Relaxed structures: amorphous Si89C6N5 at 2.272 g/cm³

A learned potential made each cell by melting and quenching, and DFT then relaxed it at 0 K.

A cell of the glass, at a fixed density (C6N4Si87), relaxed in r2SCAN+rVV10:
97
Lattice="12.3408 0 0 0 12.3408 0 0 0 12.3408" pbc="T T T"
Si 6.398 8.807 0.137
Si 1.576 1.583 0.713
Si 8.026 7.106 0.652
Si 0.057 9.904 1.027
Si 11.117 11.862 0.993
Si 7.233 3.249 1.165
Si 8.793 11.584 1.187
Si 2.832 11.229 1.542
Si 11.844 4.988 1.621
Si 4.873 3.013 1.651
Si 2.529 8.274 1.696
Si 5.599 12.305 1.796
N 2.176 0.465 1.976
C 1.623 9.942 2.037
Si 8.476 1.417 2.189
Si 0.299 2.828 2.242
Si 7.868 5.259 2.165
Si 5.963 9.784 2.223
Si 0.791 6.752 2.364
Si 9.238 8.015 2.497
Si 11.512 8.461 2.525
C 4.443 10.935 2.5
Si 10.869 1.264 2.57
Si 10.004 5.703 2.959
Si 8.437 10.315 3.14
N 1.398 2.552 3.609
Si 2.004 0.883 3.683
Si 5.054 1.469 3.675
Si 5.629 7.985 3.727
Si 4.361 3.756 3.849
Si 1.129 10.225 3.842
Si 3.298 7.957 3.93
N 11.859 9.477 3.966
Si 6.988 6.166 4.142
Si 7.307 1.343 4.286
Si 4.124 10.998 4.367
Si 1.739 6.18 4.505
Si 10.409 10.304 4.545
Si 11.395 0.21 4.623
C 3.658 0.567 4.592
C 0.871 11.983 4.571
Si 2.116 3.794 4.659
C 2.714 9.594 4.754
Si 7.437 11.498 5.119
Si 10.425 5.619 5.254
Si 5.838 4.603 5.451
C 5.664 10.789 5.504
Si 6.388 9.047 5.592
Si 8.496 6.754 5.889
Si 8.788 9.116 5.933
Si 7.537 2.982 5.985
Si 0.102 6.474 6.221
Si 11.301 1.903 6.29
Si 9.748 3.661 6.306
Si 1.499 11.725 6.39
Si 3.468 0.573 6.549
Si 2.182 9.527 6.614
Si 1.011 3.084 6.701
Si 4.123 5.704 6.737
Si 5.479 7.626 7.201
Si 5.031 11.295 7.234
Si 8.772 11.553 7.376
N 9.107 9.827 7.518
Si 0.233 8.385 7.596
Si 0.169 4.854 7.938
Si 7.335 6.371 8.007
Si 4.032 9.25 8.095
Si 10.759 0.609 8.157
Si 7.114 2.343 8.236
Si 2.288 1.923 8.253
Si 6.721 0.007 8.376
Si 0.705 0.057 8.423
Si 10.212 4.658 8.389
Si 10.272 8.916 8.447
Si 9.4 6.781 8.971
Si 4.245 5.367 9.119
Si 6.45 4.466 9.252
Si 1.132 7.631 9.753
Si 3.507 7.713 9.865
Si 2.785 3.702 10.039
Si 0.885 5.285 10.152
Si 8.24 1.625 10.322
Si 10.596 1.586 10.274
Si 1.185 11.281 10.424
Si 9.994 3.817 10.558
Si 6.832 12.163 10.654
Si 10.1 9.334 10.764
Si 0.11 9.343 11.123
Si 7.691 3.696 11.202
Si 9.716 7.044 11.308
Si 12.278 0.566 11.623
Si 8.002 10.393 11.646
Si 3.28 10.985 11.593
Si 11.371 5.313 11.674
Si 4.872 0.351 11.854
Si 3.555 2.415 12.018
Si 3.992 8.709 11.975

A cell of the glass, at a fixed density (C6N6Si90), relaxed in r2SCAN+rVV10:
102
Lattice="12.5178 0 0 0 12.5178 0 0 0 12.5178" pbc="T T T"
Si 7.236 10.428 0.008
C 2.18 6.362 0.107
Si 5.816 12.358 0.071
Si 3.201 4.743 0.215
Si 0.397 12.267 0.328
Si 2.512 0.794 0.737
Si 11.157 5.194 0.737
Si 5.343 7.976 0.717
Si 6.955 3.44 0.817
N 6.024 6.357 0.805
Si 2.766 9.537 0.809
Si 9.253 6.736 1.136
N 6.459 9.268 1.128
Si 9.319 0.872 1.294
Si 11.645 1.429 1.326
Si 11.31 9.605 1.322
Si 9.22 10.908 1.364
Si 7.334 5.568 1.746
C 3.819 8.259 1.825
Si 2.572 6.825 1.932
Si 0.881 10.571 1.854
Si 5.663 0.391 2.342
Si 7.431 1.865 2.433
Si 3.452 4.666 2.527
Si 6.683 9.884 2.823
Si 12.08 5.078 2.878
Si 3.45 0.838 3.024
C 8.559 10.132 3.035
Si 9.277 8.276 3.101
Si 1.47 3.805 3.324
C 5.747 11.362 3.284
Si 0.394 1.549 3.381
Si 0.776 7.005 3.48
Si 11.544 8.66 3.537
Si 4.181 8.732 3.614
N 5.929 8.717 3.911
Si 4.028 11.135 3.863
Si 0.733 11.684 3.968
Si 7.06 5.124 4.12
Si 7.533 2.769 4.542
Si 4.696 5.085 4.494
Si 9.131 11.214 4.619
Si 8.291 7.026 4.915
Si 11.396 10.557 4.997
Si 12.049 4.399 5.123
C 1.483 4.711 5.072
C 1.687 6.307 5.109
Si 11.54 2.102 5.187
Si 3.555 6.999 5.151
Si 9.307 1.333 5.261
Si 3.551 1.787 5.333
Si 6.615 8.566 5.544
Si 2.341 11.08 5.636
Si 3.011 3.978 5.917
Si 5.869 1.927 6.042
Si 7.739 10.579 6.437
Si 0.961 7.045 6.732
Si 2.274 0.537 6.912
Si 11.499 5.641 6.968
Si 9.299 6.539 6.977
Si 5.223 7.256 6.978
Si 1.578 9.335 7.093
Si 6.85 0.096 7.193
Si 0.073 1.673 7.249
Si 11.776 9.989 7.329
Si 8.682 1.572 7.562
Si 7.138 5.677 7.69
Si 6.847 3.276 7.798
Si 10.08 8.433 8.125
Si 0.164 3.921 8.206
Si 2.528 4.294 8.29
Si 8.742 10.242 8.647
Si 10.763 1.228 8.758
Si 1.783 6.451 8.938
Si 3.452 0.397 8.988
Si 3.112 9.151 9.056
Si 10.9 11.401 9.102
Si 5.845 12.303 9.271
Si 3.331 2.649 9.8
Si 5.633 3.321 9.911
Si 6.776 6.274 9.934
N 2.433 7.757 9.932
Si 12.296 5.836 9.984
Si 5.39 8.315 9.996
Si 6.844 10.224 10.122
Si 11.41 3.164 10.166
Si 10.633 7.517 10.184
Si 2.481 11.165 10.24
N 5.903 4.917 10.66
Si 0.121 10.905 10.842
Si 6.539 1.378 10.917
Si 8.791 6.477 11.236
Si 9.719 4.249 11.407
Si 2.867 7.823 11.633
N 4.634 8.024 11.607
Si 12.022 8.676 11.76
Si 8.479 2.258 11.965
Si 2.271 2.765 11.955
Si 0.356 6.422 12.176
Si 12.427 3.126 12.327
Si 3.657 11.486 12.289
Si 5.446 4.985 12.355

A cell of the glass, at a fixed density (C6N4Si87), relaxed in r2SCAN+rVV10:
97
Lattice="12.3408 0 0 0 12.3408 0 0 0 12.3408" pbc="T T T"
Si 8.484 0.347 0.094
Si 0.236 1.643 0.532
Si 9.547 3.84 0.483
Si 2.295 9.541 0.478
Si 0.824 6.045 0.594
Si 1.634 3.797 0.833
Si 4.517 6.153 0.86
Si 10.201 1.675 1.175
Si 10.95 5.622 1.159
Si 6.174 7.81 1.151
Si 7.809 10.937 1.435
Si 5.947 4.436 1.53
Si 8.321 7.058 1.67
Si 2.94 11.444 1.706
Si 1.434 7.875 1.989
Si 10.064 10.136 2.005
Si 8.153 4.731 2.137
Si 0.927 0.064 2.277
Si 3.363 6.995 2.857
Si 2.676 3.627 3.002
Si 5.215 8.356 3.216
Si 6.455 11.696 3.212
Si 4.986 3.377 3.331
Si 9.75 8.178 3.298
Si 4.382 10.571 3.429
Si 11.655 11.049 3.557
Si 10.065 1.622 3.693
Si 1.737 1.663 3.729
Si 10.505 5.783 3.652
Si 12.189 8.6 3.75
Si 6.337 1.598 3.946
Si 8.231 3.116 3.902
Si 12.063 2.28 4.737
Si 12.093 4.615 5.146
Si 7.593 11.061 5.143
Si 2.136 4.577 5.175
Si 3.29 6.634 5.216
Si 5.681 6.92 5.169
Si 5.954 4.53 5.26
Si 8.85 9.062 5.284
C 7.787 3.978 5.544
Si 3.128 1.588 5.611
Si 9.081 0.521 5.661
Si 8.926 5.498 5.733
Si 3.538 10.458 5.667
Si 5.324 1.062 6.083
Si 0.166 8.061 6.265
C 2.841 3.317 6.415
Si 7.677 7.406 6.458
Si 2.499 8.468 6.494
Si 5.708 11.125 6.508
Si 2.063 12.116 6.54
Si 8.745 2.737 6.75
Si 0.04 1.01 6.759
Si 10.562 4.303 6.937
Si 10.503 9.284 7.002
Si 10.637 11.746 7.045
Si 4.507 4.095 7.144
Si 1.959 3.042 8.033
N 0.4 2.182 8.101
Si 0.499 6.366 8.158
Si 4.922 2.079 8.311
Si 8.742 8.048 8.57
C 1.858 4.945 8.686
Si 3.213 8.114 8.781
Si 6.206 11.101 8.788
Si 2.547 12.185 8.787
Si 3.654 5.641 8.853
C 3.121 1.752 9.047
Si 11.082 5.124 9.078
Si 8.724 2.321 9.17
Si 10.632 12.227 9.317
Si 4.054 10.345 9.396
Si 6.67 0.999 9.482
N 10.347 1.64 9.54
Si 11.96 2.309 9.71
Si 7.671 9.709 9.982
N 11.982 3.99 10.15
Si 9.285 6.23 10.12
Si 1.172 7.722 10.05
Si 0.571 11.935 10.127
Si 1.231 4.732 10.427
Si 8.277 4.115 10.771
Si 2.591 1.882 10.885
Si 9.364 11.063 10.879
C 0.704 1.324 11.014
Si 4.084 4.776 11.168
N 1.1 6.315 11.198
Si 0.54 9.773 11.249
C 2.495 3.702 11.457
Si 6.116 3.579 11.712
Si 4.286 10.361 11.68
Si 6.287 1.233 11.776
Si 9.832 7.265 12.201
Si 10.683 9.498 12.152
Si 6.523 9.651 12.151
Si 4.06 0.342 12.259

A cell of the glass, at a fixed density (C6N6Si90), relaxed in r2SCAN+rVV10:
102
Lattice="12.5178 0 0 0 12.5178 0 0 0 12.5178" pbc="T T T"
Si 10.167 7.497 0.076
N 3.431 3.139 0.178
Si 3.455 6.547 0.172
Si 8.166 10.69 0.211
Si 5.017 2.5 0.272
Si 7.101 0.273 0.476
C 5.172 0.596 0.53
Si 1.262 5.507 0.521
Si 2.044 12.312 0.598
Si 7.192 6.741 0.879
Si 0.528 10.414 0.923
Si 10.592 5.456 1.038
Si 10.986 11.529 1.092
Si 11.166 1.368 1.179
Si 8.515 8.65 1.314
Si 7.638 3.002 1.413
Si 2.15 3.357 1.375
N 5.94 3.332 1.52
N 7.889 1.29 1.675
Si 0.835 1.37 1.793
Si 5.106 6.598 1.908
Si 3.967 9.924 1.96
Si 4.08 12.298 1.99
Si 8.662 5.561 2.282
Si 12.4 5.387 2.466
N 8.437 3.856 2.645
Si 9.358 1.123 2.655
Si 5.354 4.42 2.803
Si 1.563 9.357 2.753
Si 5.46 8.622 3.229
Si 10.255 11.644 3.339
Si 3.168 3.87 3.446
Si 7.815 8.711 3.5
Si 0.291 7.413 3.56
Si 0.036 12.51 3.785
Si 9.327 3.027 3.931
Si 11.603 3.84 4.294
Si 8.391 6.605 4.322
Si 4.156 0.346 4.369
Si 1.256 10.635 4.742
Si 10.695 7.232 4.775
Si 8.904 10.331 4.809
Si 2.712 2.094 4.877
Si 6.595 4.897 4.86
Si 0.311 1.923 5.024
Si 2.68 4.995 5.447
Si 5.177 9.423 5.473
Si 6.132 0.869 5.609
Si 7.633 2.868 5.61
Si 1.104 6.649 5.653
Si 3.428 11.01 5.673
Si 11.61 5.48 6.009
Si 6.97 11.103 5.98
Si 10.421 9.079 6.124
Si 4.811 5.491 6.344
Si 0.096 9.916 6.743
Si 2.406 3.139 6.992
Si 5.101 7.72 7.137
Si 0.481 1.739 7.36
Si 1.289 7.921 7.63
Si 5.516 1.701 7.757
Si 9.467 7.741 7.798
Si 7.757 2.441 7.952
Si 4.463 3.76 7.966
Si 0.878 11.891 8.013
Si 3.204 11.106 8.095
Si 7.981 11.071 8.126
Si 9.087 0.518 8.222
Si 7.146 7.205 8.204
Si 10.802 5.84 8.267
Si 3.38 8.654 8.558
Si 11.35 2.273 9.018
Si 0.42 6.223 9.197
Si 4.6 0.141 9.34
Si 9.289 9.495 9.293
C 10.423 0.646 9.434
C 8.072 3.567 9.427
Si 9.921 4.078 9.593
Si 7.186 5.269 9.634
Si 12.063 12.235 9.913
Si 6.798 12.064 10.006
Si 5.106 4.191 10.206
Si 7.43 8.448 10.167
Si 10.87 10.421 10.761
Si 0.936 4.343 10.855
Si 7.447 2.645 11.001
Si 3.154 8.23 10.97
Si 12.5 1.961 11.07
Si 0.96 7.359 11.135
Si 9.65 0.607 11.207
C 7.742 0.808 11.181
N 5.744 2.88 11.216
Si 8.208 6.636 11.328
Si 6.407 10.116 11.281
Si 3.24 4.483 11.526
Si 3.938 12.38 11.693
C 10.767 1.988 11.985
Si 9.974 3.71 12.002
Si 12.006 8.837 11.988
Si 4.2 10.028 12.092
C 9.844 11.39 12.059
N 8.262 3.407 12.35

A cell of the glass, at a fixed density (C6N4Si87), relaxed in r2SCAN+rVV10:
97
Lattice="12.3408 0 0 0 12.3408 0 0 0 12.3408" pbc="T T T"
Si 11.523 1.848 0.107
Si 9.116 8.509 0.087
Si 11.376 7.988 0.535
Si 3.558 2.52 0.606
Si 10.123 4.711 0.778
Si 7.843 5.542 1.008
Si 1.523 0.256 1.077
Si 9.49 12.12 1.142
Si 7.228 7.81 1.22
Si 5.471 11.226 1.264
C 8.349 1.36 1.532
Si 1.488 3.292 1.483
C 0.381 1.733 1.601
Si 2.788 6.536 1.572
Si 2.493 8.948 1.638
Si 6.707 0.63 2.279
Si 0.123 9.149 2.331
Si 4.836 2.146 2.51
Si 11.121 11.268 2.789
Si 4.071 10.272 2.917
Si 11.218 4.85 3.02
Si 1.291 5.008 2.983
Si 7.652 4.561 3.078
Si 4.635 6.413 3.11
Si 8.625 2.464 3.187
Si 2.517 11.988 3.2
Si 12.105 1.127 3.307
Si 5.419 4.221 3.416
Si 6.61 7.829 3.498
Si 10.766 2.851 4.186
Si 3.316 1.689 4.351
Si 7.179 1.156 4.492
Si 11.987 8.088 4.537
Si 7.982 6.232 4.737
Si 5.479 9.561 4.733
Si 2.476 4.033 4.868
Si 10.448 6.246 4.872
Si 11.3 10.292 4.899
Si 1.254 10.993 4.919
Si 3.637 6.218 5.249
Si 1.043 0.932 5.38
Si 5.529 4.741 5.727
Si 5.198 1.309 5.806
N 7.035 5.668 6.13
Si 1.568 7.604 6.094
Si 4.298 8.324 6.337
Si 7.995 0.093 6.35
N 10.887 5.482 6.428
Si 5.931 11.387 6.376
Si 11.29 3.717 6.473
Si 2.455 9.793 6.541
Si 10 11.413 6.451
Si 1.364 3.677 6.967
Si 11.741 0.45 7.183
Si 5.968 3.065 7.503
Si 1.36 5.989 7.84
Si 6.688 5.573 7.869
Si 8.063 1.854 7.998
Si 11.37 6.357 7.953
Si 3.115 11.635 8.031
N 12.231 11.331 8.134
Si 10.413 2.268 8.158
Si 2.523 1.814 8.394
Si 5.032 7.345 8.457
Si 10.62 10.728 8.567
Si 5.342 10.991 8.624
Si 10.616 8.458 9.131
Si 1.261 11.098 9.18
Si 4.593 2.499 9.322
Si 2.85 6.92 9.478
Si 6.256 8.977 9.748
Si 10.469 5.355 9.835
Si 8.095 5.596 9.824
Si 5.576 0.439 10.122
Si 7.868 1.014 10.233
Si 8.472 7.953 10.162
Si 1.931 9.002 10.171
Si 10.941 3.157 10.319
Si 9.664 11.851 10.533
N 0.866 12.133 10.499
Si 1.581 1.366 10.584
Si 12.11 9.132 11.025
C 0.286 2.657 11.056
Si 4.631 3.882 11.296
Si 2.958 5.575 11.498
Si 6.98 4.283 11.619
Si 0.96 4.306 11.815
Si 11.57 5.922 11.846
Si 0.016 11.429 11.847
Si 3.409 9.721 11.886
Si 4.082 12.021 11.854
Si 8.353 10.621 12.046
C 10.779 0.127 12.054
C 2.755 1.005 12.126
C 10.09 3.026 12.13
Si 5.944 9.328 12.146
Si 8.35 2.334 12.164

A cell of the glass, at a fixed density (C6N6Si90), relaxed in r2SCAN+rVV10:
102
Lattice="12.5178 0 0 0 12.5178 0 0 0 12.5178" pbc="T T T"
Si 2.023 5.547 0.022
N 1.729 2.195 0.269
Si 10.261 0.292 0.505
Si 7.184 3.51 0.502
Si 4.849 3.503 0.925
Si 7.143 7.61 1.041
Si 2.618 11.332 0.993
Si 1.219 3.653 1.155
N 12.034 3.81 1.195
Si 8.988 9.109 1.297
Si 2.537 1.144 1.388
Si 6.305 12.064 1.357
Si 4.662 10.318 1.546
Si 0.058 8.441 1.633
Si 8.561 11.43 1.784
Si 12.11 0.365 2.141
C 4.058 2.116 2.055
Si 0.564 10.678 2.052
Si 2.55 5.802 2.339
Si 9.854 5.901 2.41
N 1.244 1.024 2.572
Si 4.781 5.263 2.616
Si 11.256 4.075 2.749
Si 5.549 1.236 2.838
Si 10.519 8.206 2.834
C 1.879 4.071 2.919
Si 7.476 2.747 2.972
Si 6.413 6.796 3.129
Si 1.762 7.842 3.173
Si 3.364 3.108 3.543
Si 3.71 9.377 3.527
Si 11.074 1.863 3.731
Si 8.012 5.166 3.741
N 4.61 4.227 4.059
Si 8.638 11.444 4.141
Si 1.408 1.068 4.32
Si 0.522 4.05 4.29
Si 0.322 10.468 4.395
Si 8.903 1.368 4.469
Si 10.471 9.98 4.632
Si 5.555 8.411 4.671
C 0.051 2.242 4.842
C 2.989 1.922 4.928
Si 5.946 3.517 4.936
Si 4.533 0.708 5.003
Si 3.165 11.195 5.053
C 1.326 11.873 5.13
Si 0.842 8.306 5.329
Si 6.961 10.173 5.425
Si 7.827 4.765 6.039
C 10.159 9.443 6.435
Si 8.816 2.64 6.537
Si 1.353 4.944 6.466
Si 2.451 2.78 6.609
Si 0.123 1.922 6.69
Si 0.32 12.135 6.749
Si 2.281 7.143 6.792
Si 4.498 7.87 6.767
Si 11.496 8.197 6.914
Si 8.359 8.881 6.917
Si 3.704 10.096 7.065
Si 5.693 0.716 7.17
Si 10.989 10.759 7.567
Si 10.828 3.023 7.67
Si 8.406 6.404 7.706
Si 4.218 2.349 8.15
N 2.298 10.155 8.13
Si 7.823 1.264 8.239
Si 5.34 11.179 8.249
Si 12.228 4.79 8.252
Si 10.694 6.587 8.528
Si 1.625 8.605 8.598
Si 1.584 11.736 8.591
Si 7.006 9.61 8.794
Si 5.591 7.693 8.907
Si 9.799 12.321 8.998
Si 11.933 9.196 9.199
Si 2.979 0.939 9.592
Si 6.888 5.77 9.587
Si 10.749 1.864 9.666
Si 5.399 3.768 9.712
Si 0.016 3.421 10.278
Si 4.309 11.721 10.339
Si 6.882 1.941 10.438
Si 0.296 11.061 10.407
Si 10.842 7.513 10.781
Si 4.387 7.744 10.899
Si 2.182 8.342 10.876
Si 2.084 2.554 11.097
Si 7.321 10.162 11.056
Si 10.569 11.442 11.123
Si 2.451 10.596 11.347
Si 3.752 4.22 11.438
Si 6.25 12.323 11.49
Si 9.549 9.395 11.583
Si 9.647 2.234 11.743
N 7.933 2.592 11.7
Si 0.444 7.324 12.032
Si 7.561 5.742 12.081
Si 11.14 3.986 12.207
Si 5.686 8.978 12.384
Si 9.86 5.923 12.467
